Relaxed structures from a DFT study of an adlayer of Me-amd on Ru(10-15)

They can include metastable forms and reference structures, such as a clean host or a free molecule. Learned potentials proposed many of the starting structures, and made any amorphous part.

A slab (C24H54N12Ru80), relaxed in rev-vdW-DF2 with the first 40 atoms held:
170
Lattice="12.5651 0 0 -1.1695 10.7792 0 0 0 27.5" pbc="T T F"
Ru 6.883 0.747 6
Ru 6.591 3.442 6
Ru 6.299 6.136 6
Ru 6.006 8.831 6
Ru 0.308 0.034 6.134
Ru 0.016 2.728 6.134
Ru -0.276 5.423 6.134
Ru -0.569 8.118 6.134
Ru 4.544 1.856 6.803
Ru 4.252 4.551 6.803
Ru 3.96 7.246 6.803
Ru 3.667 9.941 6.803
Ru 10.535 1.143 6.937
Ru 10.242 3.838 6.937
Ru 9.95 6.533 6.937
Ru 9.657 9.227 6.937
Ru 2.498 0.271 7.607
Ru 2.205 2.966 7.607
Ru 1.913 5.661 7.607
Ru 1.621 8.355 7.607
Ru 8.196 2.252 7.741
Ru 7.903 4.947 7.741
Ru 7.611 7.642 7.741
Ru 7.318 10.337 7.741
Ru 0.159 1.381 8.41
Ru -0.134 4.075 8.41
Ru -0.426 6.77 8.41
Ru -0.718 9.465 8.41
Ru 6.149 0.667 8.544
Ru 5.857 3.362 8.544
Ru 5.564 6.057 8.544
Ru 5.272 8.752 8.544
Ru 10.385 2.49 9.214
Ru 10.092 5.185 9.214
Ru 9.8 7.88 9.214
Ru 9.508 10.574 9.214
Ru 3.81 1.777 9.348
Ru 3.518 4.471 9.348
Ru 3.225 7.166 9.348
Ru 2.933 9.861 9.348
Ru 8.341 0.897 9.999
Ru 8.053 3.604 9.971
Ru 7.757 6.3 10.006
Ru 7.46 8.991 10.021
Ru 1.778 0.202 10.126
Ru 1.196 5.558 10.15
Ru 0.905 8.252 10.115
Ru 1.478 2.876 10.162
Ru 5.991 2.012 10.756
Ru 5.692 4.724 10.79
Ru 5.418 7.408 10.806
Ru 5.125 10.093 10.786
Ru 11.976 1.282 10.923
Ru 11.682 3.988 10.919
Ru 11.385 6.686 10.92
Ru 11.082 9.383 10.902
Ru 3.925 0.443 11.625
Ru 3.621 3.145 11.649
Ru 3.062 8.507 11.64
Ru 9.621 2.408 11.701
Ru 9.338 5.1 11.696
Ru 3.355 5.822 11.655
Ru 9.056 7.815 11.705
Ru 8.758 10.5 11.714
Ru 0.726 9.607 12.254
Ru 1.551 1.456 12.428
Ru 7.284 3.536 12.381
Ru 1.206 4.182 12.434
Ru 0.957 6.896 12.356
Ru 7.527 0.844 12.467
Ru 6.973 6.191 12.519
Ru 6.64 8.929 12.548
Ru 11.709 2.624 13.093
Ru 11.429 5.361 13.109
Ru 11.342 8.05 13.065
Ru 10.959 10.667 13.106
Ru 5.346 1.99 13.189
Ru 5.032 4.641 13.284
Ru 4.665 7.372 13.296
Ru 4.337 10.096 13.282
H 8.792 7.704 14.138
H 8.032 3.571 14.263
H 1.396 9.449 14.289
H 3.323 2.74 14.377
N 7.569 6.076 14.549
H 9.641 6.21 14.455
N 0.441 7.561 14.514
H 8.989 9.668 14.48
H 8.999 0.176 14.638
N 1.98 1.167 14.551
N 7.179 1.617 14.554
H 9.197 2.283 14.565
N 1.369 4.13 14.574
H 2.277 5.998 14.582
N 6.992 9.042 14.634
H 4.065 1.127 14.704
H 3.403 4.671 14.664
C 8.19 2.627 14.844
C 8.78 6.813 14.784
H 2.461 8.144 14.768
C 3.206 1.805 14.941
C 1.437 8.533 14.916
C 2.4 5.005 15.036
C 8.055 9.945 15.004
N 12.116 2.801 15.098
N -0.954 10.55 15.079
N 5.88 4.661 15.221
N 11.657 5.821 15.181
N 5.207 7.724 15.279
N 4.677 10.701 15.347
C 1.306 0.457 15.454
H 10.741 1.302 15.489
C 0.644 3.472 15.482
C 6.969 5.39 15.514
C -0.057 6.773 15.509
C 6.727 0.872 15.601
C 6.306 8.424 15.591
H 10.501 8.845 15.56
H 10.072 4.612 15.77
H 8.936 7.15 15.821
H 5.223 2.8 15.912
H 8.189 2.958 15.892
H 3.449 6.849 15.934
H 3.285 2.047 16.009
C 11.287 2.073 16.042
H 1.305 8.863 15.952
H 2.464 5.092 16.128
H 3.146 9.514 16.094
C 10.974 9.7 16.065
H 8.243 9.989 16.085
C 10.858 5.215 16.236
C 5.286 3.839 16.258
C 4.422 7.121 16.343
H 10.544 2.72 16.543
H 4.262 4.162 16.501
C 3.878 10.228 16.464
H 10.188 10.226 16.64
H 4.87 6.202 16.745
H 11.853 1.559 16.831
H -0.884 9.296 16.796
H 4.508 0.28 16.95
C 1.705 0.394 16.923
C 1.042 3.521 16.946
H 11.432 4.561 16.904
C 7.5 5.385 16.939
H 10.375 5.983 16.863
C 0.38 6.968 16.947
H 8.317 1.054 17.042
C 7.222 1.157 17.003
H 1.473 6.875 17.029
C 6.765 8.511 17.037
H 2.096 3.244 17.082
H 8.282 6.128 17.091
H 7.841 8.306 17.117
H 2.419 1.165 17.213
H 5.847 3.84 17.202
H 7.933 4.407 17.202
H 4.229 7.798 17.191
H 4.465 9.721 17.245
H 0.998 10.209 17.182
H 6.982 2.178 17.326
H 0.12 7.958 17.345
H 0.935 4.53 17.363
H 6.608 9.509 17.463
H 0.823 0.502 17.568
H 0.435 2.851 17.56
H -0.08 6.231 17.611
H 6.784 0.477 17.739
H 6.704 5.592 17.666
H 6.244 7.791 17.672

A slab (C24H54N12Ru80), relaxed in rev-vdW-DF2 with the first 40 atoms held:
170
Lattice="12.5651 0 0 -1.1695 10.7792 0 0 0 27.5" pbc="T T F"
Ru 6.883 0.747 6
Ru 6.591 3.442 6
Ru 6.299 6.136 6
Ru 6.006 8.831 6
Ru 0.308 0.034 6.134
Ru 0.016 2.728 6.134
Ru -0.276 5.423 6.134
Ru -0.569 8.118 6.134
Ru 4.544 1.856 6.803
Ru 4.252 4.551 6.803
Ru 3.96 7.246 6.803
Ru 3.667 9.941 6.803
Ru 10.535 1.143 6.937
Ru 10.242 3.838 6.937
Ru 9.95 6.533 6.937
Ru 9.657 9.227 6.937
Ru 2.498 0.271 7.607
Ru 2.205 2.966 7.607
Ru 1.913 5.661 7.607
Ru 1.621 8.355 7.607
Ru 8.196 2.252 7.741
Ru 7.903 4.947 7.741
Ru 7.611 7.642 7.741
Ru 7.318 10.337 7.741
Ru 0.159 1.381 8.41
Ru -0.134 4.075 8.41
Ru -0.426 6.77 8.41
Ru -0.718 9.465 8.41
Ru 6.149 0.667 8.544
Ru 5.857 3.362 8.544
Ru 5.564 6.057 8.544
Ru 5.272 8.752 8.544
Ru 10.385 2.49 9.214
Ru 10.092 5.185 9.214
Ru 9.8 7.88 9.214
Ru 9.508 10.574 9.214
Ru 3.81 1.777 9.348
Ru 3.518 4.471 9.348
Ru 3.225 7.166 9.348
Ru 2.933 9.861 9.348
Ru 8.341 0.897 9.999
Ru 8.053 3.604 9.971
Ru 7.757 6.3 10.006
Ru 7.46 8.991 10.021
Ru 1.778 0.202 10.126
Ru 0.905 8.252 10.115
Ru 1.477 2.875 10.162
Ru 1.196 5.558 10.15
Ru 5.99 2.012 10.756
Ru 5.692 4.724 10.79
Ru 5.418 7.408 10.806
Ru 5.125 10.092 10.786
Ru 11.976 1.281 10.922
Ru 11.681 3.988 10.918
Ru 11.385 6.686 10.92
Ru 11.082 9.382 10.902
Ru 3.925 0.443 11.625
Ru 3.62 3.145 11.649
Ru 3.061 8.507 11.641
Ru 9.621 2.407 11.701
Ru 9.337 5.1 11.696
Ru 3.354 5.821 11.655
Ru 9.055 7.814 11.705
Ru 8.758 10.499 11.714
Ru 0.726 9.606 12.255
Ru 1.55 1.455 12.428
Ru 7.284 3.535 12.381
Ru 1.204 4.18 12.433
Ru 0.956 6.895 12.356
Ru 7.527 0.843 12.467
Ru 6.972 6.191 12.519
Ru 6.64 8.928 12.55
Ru 11.707 2.622 13.092
Ru 11.427 5.36 13.108
Ru 11.342 8.049 13.066
Ru 10.958 10.666 13.105
Ru 5.345 1.989 13.189
Ru 5.031 4.639 13.283
Ru 4.664 7.371 13.295
Ru 4.336 10.095 13.281
H 8.789 7.703 14.14
H 8.026 3.569 14.267
H 1.401 9.438 14.296
H 3.317 2.743 14.388
N 7.567 6.074 14.549
H 9.64 6.21 14.455
N 0.436 7.557 14.518
H 8.982 9.675 14.471
N 1.98 1.164 14.552
N 7.176 1.614 14.555
H 9.194 2.282 14.563
N 1.364 4.124 14.573
H 2.263 5.995 14.583
N 6.99 9.038 14.637
H 8.989 0.175 14.665
H 4.065 1.127 14.691
H 3.395 4.673 14.66
C 8.187 2.624 14.845
C 8.778 6.811 14.785
H 2.458 8.13 14.784
C 3.205 1.802 14.942
C 1.435 8.523 14.925
C 2.391 5.001 15.034
C 8.053 9.939 15.011
N 12.112 2.795 15.097
N -0.954 10.547 15.077
N 5.878 4.66 15.221
N 11.652 5.815 15.18
N 5.204 7.718 15.279
N 4.675 10.697 15.345
C 1.305 0.454 15.454
H 10.738 1.294 15.486
C 0.639 3.466 15.481
C 6.968 5.386 15.514
C -0.063 6.767 15.512
C 6.723 0.869 15.601
C 6.303 8.419 15.592
H 10.493 8.846 15.554
H 10.066 4.603 15.764
H 8.934 7.149 15.822
H 5.218 2.8 15.914
H 8.188 2.952 15.894
H 3.469 6.794 15.917
H 3.291 2.029 16.012
C 11.283 2.066 16.041
H 1.299 8.854 15.96
H 2.456 5.085 16.127
H 3.14 9.512 16.089
C 10.974 9.694 16.061
H 8.254 9.964 16.089
C 10.851 5.206 16.232
C 5.28 3.84 16.258
C 4.422 7.109 16.34
H 10.539 2.711 16.541
H 4.255 4.164 16.496
C 3.875 10.223 16.461
H 10.195 10.221 16.646
H 11.849 1.552 16.83
H 4.894 6.216 16.772
H -0.881 9.282 16.785
C 1.702 0.39 16.923
C 1.038 3.515 16.945
H 11.425 4.55 16.899
C 7.499 5.379 16.938
H 10.368 5.972 16.861
H 4.508 0.275 16.95
H 8.31 1.051 17.045
C 7.215 1.154 17.004
H 1.464 6.863 17.034
C 0.372 6.958 16.951
C 6.757 8.508 17.04
H 2.093 3.241 17.079
H 8.289 6.114 17.089
H 7.828 8.28 17.127
H 2.41 1.164 17.216
H 5.837 3.844 17.203
H 7.923 4.397 17.203
H 4.188 7.796 17.17
H 4.461 9.711 17.24
H 0.997 10.206 17.181
H 6.974 2.175 17.327
H 0.927 4.522 17.363
H 0.113 7.947 17.352
H 6.62 9.513 17.456
H 0.817 0.492 17.567
H 0.434 2.842 17.558
H -0.091 6.22 17.612
H 6.776 0.473 17.738
H 6.706 5.594 17.667
H 6.217 7.805 17.679

A slab (C28H63N14Ru80), relaxed in rev-vdW-DF2 with the first 40 atoms held:
185
Lattice="12.5651 0 0 -1.1695 10.7792 0 0 0 27.5" pbc="T T F"
Ru 6.883 0.747 6
Ru 6.591 3.442 6
Ru 6.299 6.136 6
Ru 6.006 8.831 6
Ru 0.308 0.034 6.134
Ru 0.016 2.728 6.134
Ru -0.276 5.423 6.134
Ru -0.569 8.118 6.134
Ru 4.544 1.856 6.803
Ru 4.252 4.551 6.803
Ru 3.96 7.246 6.803
Ru 3.667 9.941 6.803
Ru 10.535 1.143 6.937
Ru 10.242 3.838 6.937
Ru 9.95 6.533 6.937
Ru 9.657 9.227 6.937
Ru 2.498 0.271 7.607
Ru 2.205 2.966 7.607
Ru 1.913 5.661 7.607
Ru 1.621 8.355 7.607
Ru 8.196 2.252 7.741
Ru 7.903 4.947 7.741
Ru 7.611 7.642 7.741
Ru 7.318 10.337 7.741
Ru 0.159 1.381 8.41
Ru -0.134 4.075 8.41
Ru -0.426 6.77 8.41
Ru -0.718 9.465 8.41
Ru 6.149 0.667 8.544
Ru 5.857 3.362 8.544
Ru 5.564 6.057 8.544
Ru 5.272 8.752 8.544
Ru 10.385 2.49 9.214
Ru 10.092 5.185 9.214
Ru 9.8 7.88 9.214
Ru 9.508 10.574 9.214
Ru 3.81 1.777 9.348
Ru 3.518 4.471 9.348
Ru 3.225 7.166 9.348
Ru 2.933 9.861 9.348
Ru 8.343 0.905 9.988
Ru 8.04 3.595 10.005
Ru 7.763 6.298 9.987
Ru 7.456 8.989 10.015
Ru 1.763 0.191 10.134
Ru 1.49 2.882 10.127
Ru 1.19 5.563 10.096
Ru 0.902 8.298 10.109
Ru 5.995 2.016 10.783
Ru 5.709 4.701 10.78
Ru 5.414 7.41 10.787
Ru 5.122 10.089 10.789
Ru 11.686 3.991 10.917
Ru 11.363 6.71 10.928
Ru 11.967 1.295 10.966
Ru 11.086 9.387 10.967
Ru 3.93 0.426 11.643
Ru 3.661 3.129 11.642
Ru 3.366 5.817 11.612
Ru 3.088 8.512 11.638
Ru 9.625 2.417 11.67
Ru 9.344 5.104 11.672
Ru 9.059 7.812 11.672
Ru 8.766 10.493 11.668
Ru 1.005 6.945 12.231
Ru 1.582 1.549 12.32
Ru 1.245 4.211 12.34
Ru 0.668 9.617 12.336
Ru 7.023 6.203 12.445
Ru 7.593 0.821 12.452
Ru 7.268 3.501 12.554
Ru 6.706 8.891 12.565
Ru 11.776 2.715 13.147
Ru 11.636 5.353 13.068
Ru 12.178 0.009 13.223
Ru 11.311 8.022 13.199
Ru 5.293 1.823 13.295
Ru 4.996 4.735 13.287
Ru 4.745 7.237 13.317
Ru 4.407 10.086 13.316
H 10.12 0.09 13.959
H 9.639 5.472 13.998
H 9.503 7.234 14.044
H 1.353 6.966 14.09
H 10.062 1.832 14.198
H 0.355 9.861 14.31
N 8.237 0.842 14.394
H 1.409 2.047 14.356
H 9.483 3.603 14.45
N 0.81 4.947 14.41
H 2.713 5.868 14.402
N 7.719 6.213 14.37
H 9.072 9.067 14.498
C 9.645 0.883 14.598
C 9.127 6.308 14.554
H 1.551 8.549 14.565
N 7.426 3.505 14.692
C 1.663 6.066 14.678
N 6.997 8.864 14.696
N 5.155 3.299 14.845
N 4.717 8.662 14.92
H 2.374 0.674 14.981
C 0.67 9.032 14.995
N 6.053 0.659 15.058
N 5.545 6.021 15.075
C 1.478 1.294 15.184
H 3.172 3.919 15.181
N -0.451 8.15 15.202
N 0.258 0.535 15.301
H 3.452 2.203 15.305
N 12.002 3.338 15.295
C 8.749 3.573 15.261
C 8.321 8.946 15.285
C 7.388 0.762 15.396
C 6.882 6.134 15.384
C 6.378 3.394 15.49
C 0.377 4.234 15.488
C 5.964 8.769 15.507
H 9.991 0.704 15.62
C 3.882 3.169 15.553
H 9.522 6.338 15.579
H 3.014 7.619 15.562
H 2.87 9.354 15.596
H 4.106 0.367 15.726
H 1.547 6.459 15.697
H 3.619 5.802 15.849
C 3.552 8.535 15.786
H 8.972 2.708 15.875
H 8.926 4.455 15.879
H 8.613 8.063 15.853
H 0.979 9.597 15.883
H 8.459 9.782 15.965
H 1.688 1.913 16.067
C 5.092 0.57 16.153
C 4.636 5.897 16.211
H 10.745 2.013 16.341
C -0.604 7.621 16.45
C 11.378 2.871 16.527
C -0.014 0.147 16.588
H 3.958 3.252 16.649
H 4.99 1.489 16.729
C 7.894 0.783 16.823
H 4.821 5.017 16.822
C 7.392 6.155 16.811
N 10.961 6.824 16.753
C 0.969 4.444 16.862
H 1.872 5.06 16.858
H 4.653 6.751 16.889
H 3.783 8.531 16.859
N 10.218 10.441 16.925
H 4.148 10.553 16.87
H 8.642 0.006 16.988
C 6.503 3.354 16.998
H 10.783 3.687 16.976
H 8.09 5.338 17.002
H 7.962 7.062 17.031
C 6.086 8.767 17.016
H 8.407 1.717 17.068
H 2.08 0.242 17.326
H 12.105 2.552 17.285
H 1.244 3.474 17.3
H 7.542 3.474 17.307
H 1.264 8.537 17.278
H 7.12 8.909 17.332
H 6.15 2.417 17.431
H 5.936 4.135 17.508
H 0.235 4.9 17.538
H 5.744 7.836 17.47
H 5.484 9.552 17.479
H 7.102 0.657 17.564
H 6.595 6.074 17.553
C 0.415 7.909 17.556
C 1.047 0.378 17.674
H 0.822 6.957 17.929
H 0.979 1.399 18.087
C 10.76 6.41 18.119
H 9.991 5.62 18.15
H 8.934 9.628 18.349
C 9.914 10.136 18.297
H -0.086 8.377 18.416
H -0.284 10.478 18.516
H 11.649 5.995 18.641
H 10.391 7.233 18.767
H 10.63 9.455 18.801
H 11.004 0.262 18.939

A slab (C28H63N14Ru80), relaxed in rev-vdW-DF2 with the first 40 atoms held:
185
Lattice="12.5651 0 0 -1.1695 10.7792 0 0 0 27.5" pbc="T T F"
Ru 6.883 0.747 6
Ru 6.591 3.442 6
Ru 6.299 6.136 6
Ru 6.006 8.831 6
Ru 0.308 0.034 6.134
Ru 0.016 2.728 6.134
Ru -0.276 5.423 6.134
Ru -0.569 8.118 6.134
Ru 4.544 1.856 6.803
Ru 4.252 4.551 6.803
Ru 3.96 7.246 6.803
Ru 3.667 9.941 6.803
Ru 10.535 1.143 6.937
Ru 10.242 3.838 6.937
Ru 9.95 6.533 6.937
Ru 9.657 9.227 6.937
Ru 2.498 0.271 7.607
Ru 2.205 2.966 7.607
Ru 1.913 5.661 7.607
Ru 1.621 8.355 7.607
Ru 8.196 2.252 7.741
Ru 7.903 4.947 7.741
Ru 7.611 7.642 7.741
Ru 7.318 10.337 7.741
Ru 0.159 1.381 8.41
Ru -0.134 4.075 8.41
Ru -0.426 6.77 8.41
Ru -0.718 9.465 8.41
Ru 6.149 0.667 8.544
Ru 5.857 3.362 8.544
Ru 5.564 6.057 8.544
Ru 5.272 8.752 8.544
Ru 10.385 2.49 9.214
Ru 10.092 5.185 9.214
Ru 9.8 7.88 9.214
Ru 9.508 10.574 9.214
Ru 3.81 1.777 9.348
Ru 3.518 4.471 9.348
Ru 3.225 7.166 9.348
Ru 2.933 9.861 9.348
Ru 8.347 0.908 9.99
Ru 8.042 3.598 10.009
Ru 7.766 6.299 9.988
Ru 7.461 8.992 10.018
Ru 1.753 0.184 10.125
Ru 1.485 2.88 10.123
Ru 1.184 5.563 10.095
Ru 0.897 8.298 10.111
Ru 5.997 2.019 10.778
Ru 5.709 4.702 10.774
Ru 5.415 7.415 10.776
Ru 5.126 10.095 10.779
Ru 11.689 3.988 10.926
Ru 11.967 1.28 10.977
Ru 11.367 6.716 10.956
Ru 11.099 9.378 10.987
Ru 3.92 0.433 11.631
Ru 3.654 3.132 11.631
Ru 3.363 5.818 11.599
Ru 3.079 8.52 11.63
Ru 9.63 2.419 11.672
Ru 9.344 5.105 11.68
Ru 9.062 7.813 11.676
Ru 8.768 10.491 11.674
Ru 1.585 1.538 12.325
Ru 1.251 4.206 12.337
Ru 1.009 6.965 12.257
Ru 0.689 9.614 12.331
Ru 7.588 0.829 12.447
Ru 7.007 6.211 12.436
Ru 7.266 3.51 12.554
Ru 6.695 8.902 12.56
Ru 11.637 5.345 13.081
Ru 11.807 2.698 13.156
Ru 11.358 8.022 13.239
Ru 5.282 1.843 13.283
Ru 4.986 4.741 13.273
Ru 4.729 7.239 13.285
Ru 4.396 10.118 13.278
Ru 11.07 10.746 13.259
H 10.099 0.115 13.971
H 9.591 5.534 13.993
H 9.434 7.289 14.042
H 1.268 7.019 14.14
H 10.031 1.854 14.201
H 2.715 5.951 14.287
N 8.207 0.86 14.396
H 1.531 1.843 14.386
N 0.874 4.929 14.372
N 7.661 6.248 14.367
H 9.466 3.635 14.484
C 9.069 6.363 14.55
H 8.995 9.099 14.539
C 9.614 0.904 14.602
C 1.676 6.085 14.633
N 7.404 3.53 14.7
H 0.808 8.784 14.721
N 6.922 8.882 14.702
N 5.13 3.313 14.828
N 4.643 8.696 14.833
H 2.35 0.348 14.956
N 6.018 0.672 15.041
H 3.124 3.878 15.095
N 5.483 6.048 15.051
C 1.543 1.069 15.199
N 12.097 3.289 15.245
H 2.682 9.318 15.172
N 0.254 0.441 15.329
H 3.45 2.187 15.323
C 8.723 3.611 15.287
C 8.232 8.973 15.313
C 7.349 0.778 15.39
C 6.818 6.168 15.375
H 2.955 7.613 15.39
C 3.851 3.176 15.524
C 6.348 3.412 15.485
C 0.439 4.218 15.451
C 5.863 8.79 15.481
H 9.951 0.727 15.628
H 9.447 6.344 15.586
N -0.738 7.689 15.623
C 3.392 8.587 15.568
H 4.067 0.346 15.692
H 1.611 6.404 15.677
C 0.42 8.559 15.73
H 3.576 5.652 15.787
H 8.94 2.753 15.915
H 8.893 4.504 15.893
H 8.521 8.092 15.886
H 8.351 9.812 15.991
C 5.043 0.568 16.124
H 1.831 1.65 16.086
C 4.55 5.932 16.168
H 0.191 9.524 16.174
H 10.78 2.013 16.273
H 1.23 8.113 16.329
C 11.397 2.881 16.458
C 12.476 0.157 16.63
H 3.91 3.325 16.614
H 4.926 1.484 16.704
H 4.412 6.858 16.728
H 3.483 8.724 16.656
C 7.835 0.791 16.824
H 10.785 3.728 16.805
C 0.968 4.474 16.844
C 7.306 6.186 16.806
C 11.487 7.169 16.838
H 4.1 10.553 16.84
H 1.872 5.087 16.865
H 4.825 5.169 16.894
N 10.14 10.436 16.931
C 6.445 3.369 16.993
H 7.997 5.367 16.999
N 10.62 6.184 17.002
H 7.882 7.085 17.038
C 5.928 8.771 16.991
H 7.389 10.775 17.003
H 8.367 1.714 17.074
H 12.073 2.613 17.279
H 1.219 3.517 17.322
H 7.476 3.497 17.325
H 6.952 8.898 17.344
H 6.087 2.428 17.413
H 5.559 7.839 17.419
H 5.321 9.557 17.445
H 1.945 0.155 17.52
H 5.856 4.143 17.49
H 0.2 4.961 17.46
H 6.498 6.114 17.536
H 7.029 0.682 17.552
C 0.917 0.465 17.755
H 0.955 1.539 17.993
H -0.044 8.733 18.004
C -0.364 7.695 18.088
H 9.612 4.875 18.278
C 10.3 5.737 18.337
H 0.539 7.094 18.299
H 8.793 9.653 18.311
C 9.741 10.221 18.298
H -0.55 10.736 18.678
H 10.716 0.389 18.848
H 11.172 5.383 18.931
H 10.449 9.634 18.914
H 9.788 6.502 18.961
H 11.553 7.612 18.968

A slab (C28H63N14Ru80), relaxed in rev-vdW-DF2 with the first 40 atoms held:
185
Lattice="12.5651 0 0 -1.1695 10.7792 0 0 0 27.5" pbc="T T F"
Ru 6.883 0.747 6
Ru 6.591 3.442 6
Ru 6.299 6.136 6
Ru 6.006 8.831 6
Ru 0.308 0.034 6.134
Ru 0.016 2.728 6.134
Ru -0.276 5.423 6.134
Ru -0.569 8.118 6.134
Ru 4.544 1.856 6.803
Ru 4.252 4.551 6.803
Ru 3.96 7.246 6.803
Ru 3.667 9.941 6.803
Ru 10.535 1.143 6.937
Ru 10.242 3.838 6.937
Ru 9.95 6.533 6.937
Ru 9.657 9.227 6.937
Ru 2.498 0.271 7.607
Ru 2.205 2.966 7.607
Ru 1.913 5.661 7.607
Ru 1.621 8.355 7.607
Ru 8.196 2.252 7.741
Ru 7.903 4.947 7.741
Ru 7.611 7.642 7.741
Ru 7.318 10.337 7.741
Ru 0.159 1.381 8.41
Ru -0.134 4.075 8.41
Ru -0.426 6.77 8.41
Ru -0.718 9.465 8.41
Ru 6.149 0.667 8.544
Ru 5.857 3.362 8.544
Ru 5.564 6.057 8.544
Ru 5.272 8.752 8.544
Ru 10.385 2.49 9.214
Ru 10.092 5.185 9.214
Ru 9.8 7.88 9.214
Ru 9.508 10.574 9.214
Ru 3.81 1.777 9.348
Ru 3.518 4.471 9.348
Ru 3.225 7.166 9.348
Ru 2.933 9.861 9.348
Ru 8.349 0.91 10.002
Ru 8.056 3.599 10.011
Ru 7.758 6.295 9.998
Ru 7.458 8.992 10.002
Ru 1.776 0.183 10.127
Ru 1.481 2.88 10.123
Ru 1.195 5.582 10.123
Ru 0.886 8.282 10.14
Ru 5.983 2.022 10.781
Ru 5.7 4.718 10.809
Ru 5.388 7.415 10.809
Ru 5.113 10.098 10.776
Ru 11.976 1.287 10.932
Ru 11.095 9.365 10.947
Ru 11.679 4.01 10.955
Ru 11.372 6.668 10.969
Ru 3.929 0.443 11.628
Ru 3.653 3.131 11.646
Ru 3.373 5.818 11.628
Ru 3.036 8.508 11.635
Ru 9.659 2.409 11.687
Ru 9.383 5.087 11.662
Ru 9.05 7.806 11.661
Ru 8.743 10.502 11.716
Ru 1.59 1.504 12.305
Ru 1.289 4.221 12.304
Ru 0.958 6.909 12.332
Ru 0.661 9.649 12.334
Ru 7.559 0.825 12.433
Ru 6.672 8.938 12.428
Ru 7.255 3.507 12.459
Ru 6.981 6.265 12.461
Ru 11.991 2.602 13.132
Ru 10.914 10.759 13.139
Ru 11.602 5.279 13.241
Ru 11.125 8.008 13.207
Ru 5.306 1.94 13.302
Ru 4.426 10.054 13.275
Ru 5.088 4.659 13.355
Ru 4.697 7.359 13.361
H 8.365 5.698 13.812
H 1.627 5.847 13.975
H 9.675 4.062 14.146
H 1.172 7.679 14.127
H 3.458 4.321 14.221
H 7.402 7.235 14.303
H 8.103 1.727 14.37
H 7.576 3.462 14.518
C 8.3 6.588 14.53
N 9.517 7.328 14.499
H 1.106 9.844 14.531
C 1.768 6.81 14.577
H 2.83 0.75 14.696
N 3.133 7.128 14.673
H 1.498 3.912 14.84
N 3.145 10.075 14.917
H 8.362 0.039 15.002
C 7.519 2.439 15.017
N 11.664 0.343 15.146
N 0.174 2.352 15.07
N 5.263 10.114 15.15
C 1.811 10.508 15.098
N 6.162 2.06 15.197
C 10.048 4.006 15.185
H 7.077 9.087 15.25
C 3.866 4.298 15.312
N 11.227 4.85 15.325
N 11.387 8.083 15.329
H 9.059 9.636 15.333
H 10.256 2.932 15.369
N 5.234 4.684 15.435
H 8.068 6.073 15.48
H 1.223 6.576 15.517
C 6.622 10.053 15.54
C 1.267 3.143 15.587
H 3.738 3.247 15.612
C 10.207 7.564 15.619
H 2.145 2.501 15.736
N 5.043 7.447 15.681
C 12.307 1.333 15.789
H 9.214 4.331 15.831
H 3.146 4.965 15.799
C 4.124 10.054 15.83
H 8.1 2.567 15.938
C 3.76 7.221 15.854
C 9.557 10.378 15.959
H 0.703 8.363 16.193
H -0.366 9.771 16.203
H 1.5 10.502 16.154
C -0.336 8.682 16.317
H 9.972 0.282 16.386
C 5.675 1.927 16.47
H 1.038 3.678 16.521
H 6.926 7.163 16.523
N 4.383 1.796 16.632
C 11.646 5 16.613
H 6.779 10.196 16.623
C 5.78 4.72 16.676
C 5.944 7.543 16.8
H 10.043 9.868 16.805
N 7.072 4.871 16.894
N 0.024 5.842 16.976
H 9.267 6.279 17.031
C 9.658 7.3 16.986
H 2.422 6.127 17.129
C 3.005 7.054 17.14
H 2.273 7.865 17.247
H 8.818 7.976 17.207
H 6.076 8.568 17.163
C -0.059 1.255 17.286
H -0.635 8.42 17.343
C 3.949 9.905 17.311
H 10.353 3.351 17.36
H 7.389 1.045 17.468
H 0.385 0.294 17.582
C 6.683 1.874 17.608
H 7.272 2.794 17.649
H 3.799 4.492 17.621
H 2.892 9.991 17.58
H 0.586 2.057 17.652
C 11.009 4.152 17.71
H 5.604 6.963 17.665
H 4.291 8.932 17.655
H 11.538 1.329 17.804
H 10.413 7.414 17.77
H 2.993 0.861 17.88
C 3.711 1.701 17.896
C 4.853 4.59 17.88
H 4.51 10.644 17.881
H 3.646 7.057 18.026
H 3.091 2.6 18.065
H 11.805 3.703 18.319
C 7.485 5.048 18.274
H 10.435 4.786 18.401
H 8.562 4.864 18.357
C 0.277 5.984 18.394
H 5.135 3.72 18.483
H 4.961 5.455 18.548
H 6.196 1.742 18.581
H 7.312 6.082 18.642
H 0.89 6.878 18.573
H 4.338 1.569 18.799
H 0.832 5.127 18.841
H 7 4.378 19.009
H -0.639 6.104 19.008
